Relaxed structures from a DFT study of hexafluorobutadiene adsorbed on a free monolayer of h-BN

They can include metastable forms and reference structures, such as a clean host or a free molecule. Learned potentials proposed many of the starting structures, and made any amorphous part.

A slab (B25C4F6N25), relaxed in r2SCAN+rVV10 with the first atom held:
60
Lattice="12.5026 0 0 -6.2513 10.8276 0 0 0 21" pbc="T T F"
B 0 1.444 5.028
N 1.25 0.722 5.04
N 3.751 0.722 5.045
N 6.251 0.722 5.032
N 8.752 0.723 5.027
N 11.252 0.722 5.026
B 2.5 1.444 5.042
B 5.001 1.444 5.037
B 7.5 1.444 5.017
B 10.003 1.444 5.013
N 0 2.888 5.016
N 2.5 2.888 5.039
N 5.001 2.888 5.031
N 7.501 2.888 4.997
N 10.002 2.888 4.989
B -1.249 3.609 4.997
B 1.25 3.61 5.028
B 3.75 3.61 5.036
B 6.25 3.61 5.011
B 8.751 3.61 4.979
N -1.25 5.053 4.989
N 1.25 5.053 5.027
N 3.75 5.053 5.034
N 6.25 5.053 5.005
N 8.751 5.053 4.971
B -2.501 5.774 4.984
B 0 5.775 5.013
B 2.5 5.775 5.035
B 5 5.775 5.026
B 7.5 5.776 4.997
N -2.501 7.218 5.014
N 0 7.219 5.02
N 2.5 7.219 5.038
N 5.001 7.219 5.034
N 7.501 7.219 5.016
B -3.752 7.941 5.023
B -1.249 7.941 5.025
B 1.25 7.941 5.035
B 3.75 7.941 5.04
B 6.251 7.941 5.032
N -3.751 9.384 5.04
N -1.25 9.384 5.039
N 1.25 9.385 5.04
N 3.75 9.385 5.042
N 6.251 9.384 5.04
B -5.002 10.106 5.041
B -2.501 10.106 5.042
B 0 10.106 5.039
B 2.5 10.106 5.039
B 5.001 10.106 5.038
F 9.771 1.912 8.132
F 7.599 2.062 8.114
C 8.737 2.717 8.134
C 8.797 4.053 8.143
F -1.352 4.194 8.119
F 7.632 4.719 8.126
C -2.516 4.863 8.138
C -2.454 6.2 8.121
F -1.315 6.851 8.089
F -3.486 7.007 8.132

A slab (B25C4F6N25), relaxed in r2SCAN+rVV10 with the first atom held:
60
Lattice="12.5026 0 0 -6.2513 10.8276 0 0 0 21" pbc="T T F"
B 0 1.444 5.028
N 11.252 0.721 5.013
B 10.002 1.444 5.033
N 0 2.886 5.029
N 10.002 2.886 5.032
B -1.25 3.61 5.028
N -1.25 5.053 5.027
B -2.5 5.773 5.05
B -0.001 5.773 5.048
N 3.75 9.383 5.035
N 6.251 9.383 5.039
B 5 10.104 5.024
N 1.25 0.721 5.055
N 3.75 0.721 5.085
N 6.251 0.721 5.088
N 8.752 0.721 5.066
B 2.501 1.444 5.074
B 5.001 1.443 5.089
B 7.501 1.444 5.077
N 2.5 2.887 5.073
N 5.001 2.887 5.089
N 7.501 2.887 5.074
B 1.25 3.609 5.055
B 3.75 3.608 5.082
B 6.251 3.609 5.083
B 8.752 3.609 5.056
N 1.25 5.052 5.058
N 3.751 5.052 5.077
N 6.251 5.052 5.079
N 8.752 5.052 5.06
B 2.5 5.774 5.067
B 5.001 5.774 5.074
B 7.502 5.774 5.07
N -2.501 7.218 5.062
N 0 7.218 5.061
N 2.5 7.218 5.063
N 5.001 7.218 5.061
N 7.501 7.218 5.066
B -3.751 7.939 5.066
B -1.25 7.939 5.067
B 1.25 7.939 5.065
B 3.75 7.939 5.053
B 6.251 7.939 5.056
N -3.751 9.383 5.067
N -1.25 9.383 5.079
N 1.25 9.383 5.071
B -5 10.104 5.052
B -2.5 10.105 5.079
B 0 10.105 5.081
B 2.5 10.104 5.058
F -1.352 3.635 7.821
F 4.998 10.341 7.852
C 12.245 0.278 8.231
C 10.953 2.396 8.316
F 8.66 2.801 8.35
C -0.363 1.592 8.444
F -5.404 10.427 8.414
C 9.7 2.047 8.611
F 0.751 2.257 8.802
F 9.362 0.913 9.176

A slab (B25C4F6N25), relaxed in r2SCAN+rVV10 with the first atom held:
60
Lattice="12.5026 0 0 -6.2513 10.8276 0 0 0 21" pbc="T T F"
B 0 1.444 5.028
N 1.25 0.722 5.036
N 3.751 0.722 5.04
N 6.251 0.722 5.029
N 8.752 0.722 5.014
N 11.252 0.722 5.019
B 2.501 1.444 5.039
B 5.001 1.444 5.035
B 7.502 1.444 5.019
B 10.002 1.444 5.015
N 0 2.887 5.027
N 2.501 2.888 5.036
N 5.001 2.888 5.027
N 7.502 2.888 5.01
N 10.002 2.888 5.01
B -1.25 3.609 5.016
B 1.25 3.609 5.029
B 3.751 3.609 5.027
B 6.252 3.609 5.009
B 8.752 3.61 4.999
N -1.25 5.053 5.013
N 1.25 5.053 5.02
N 3.751 5.053 5.011
N 6.251 5.053 4.986
N 8.752 5.053 4.978
B -2.501 5.774 5.001
B -0.001 5.775 5.018
B 2.5 5.775 5.007
B 5.002 5.774 4.985
B 7.503 5.774 4.982
N -2.501 7.219 5.012
N 0 7.219 5.019
N 2.501 7.218 4.995
N 5.001 7.218 4.97
N 7.502 7.219 4.985
B -3.75 7.94 5.008
B -1.251 7.94 5.022
B 1.25 7.941 5.01
B 3.751 7.941 4.98
B 6.252 7.94 4.987
N -3.751 9.384 5.025
N -1.25 9.384 5.031
N 1.25 9.384 5.014
N 3.751 9.384 4.989
N 6.251 9.384 5.017
B -5 10.106 5.027
B -2.5 10.106 5.034
B 0 10.106 5.026
B 2.5 10.106 5.006
B 5 10.106 5.008
F 7.613 5.87 7.775
F 3.985 7.818 7.815
C 4.156 6.574 8.192
C 6.635 6.647 8.281
F -4.386 8.442 8.331
F 3.02 5.949 8.372
C 5.349 6.013 8.404
C 6.95 7.906 8.59
F 5.375 4.715 8.758
F 6.131 8.752 9.166

A slab (B25C4F6N25), relaxed in r2SCAN+rVV10 with the first atom held:
60
Lattice="12.5026 0 0 -6.2513 10.8276 0 0 0 21" pbc="T T F"
B 0 1.444 5.028
N 1.251 0.721 5.047
N 11.253 0.721 5.036
N 0 2.887 5.025
N 10.003 2.886 5.046
B -1.25 3.611 5.028
N -1.25 5.053 5.02
B -2.499 5.774 5.047
B 0 5.774 5.047
N 6.252 9.382 5.035
B -5.001 10.103 5.045
B 5.002 10.104 5.045
N 3.751 0.721 5.084
N 6.252 0.721 5.1
N 8.753 0.721 5.084
B 2.502 1.443 5.068
B 5.002 1.443 5.097
B 7.502 1.443 5.094
B 10.002 1.444 5.053
N 2.5 2.886 5.077
N 5.001 2.887 5.099
N 7.502 2.887 5.091
B 1.25 3.609 5.053
B 3.751 3.609 5.091
B 6.252 3.608 5.095
B 8.752 3.609 5.069
N 1.25 5.052 5.059
N 3.751 5.052 5.087
N 6.252 5.052 5.086
N 8.752 5.052 5.063
B 2.5 5.774 5.077
B 5.001 5.773 5.083
B 7.502 5.773 5.072
N -2.5 7.218 5.059
N 0 7.218 5.065
N 2.501 7.217 5.078
N 5.001 7.217 5.071
N 7.502 7.217 5.062
B -3.75 7.939 5.062
B -1.25 7.939 5.068
B 1.25 7.939 5.078
B 3.751 7.939 5.073
B 6.252 7.939 5.056
N -3.751 9.383 5.063
N -1.25 9.383 5.083
N 1.251 9.383 5.088
N 3.752 9.383 5.068
B -2.5 10.105 5.078
B 0 10.105 5.092
B 2.501 10.105 5.081
F -1.214 3.802 7.834
F -6.124 10.747 7.859
C 0.848 0.946 8.242
F 2.107 0.629 8.41
F 9.173 2.266 8.441
C -1.021 2.572 8.354
C 0.353 2.164 8.471
C 10.397 1.868 8.685
F 1.218 3.132 8.829
F 10.431 0.695 9.269
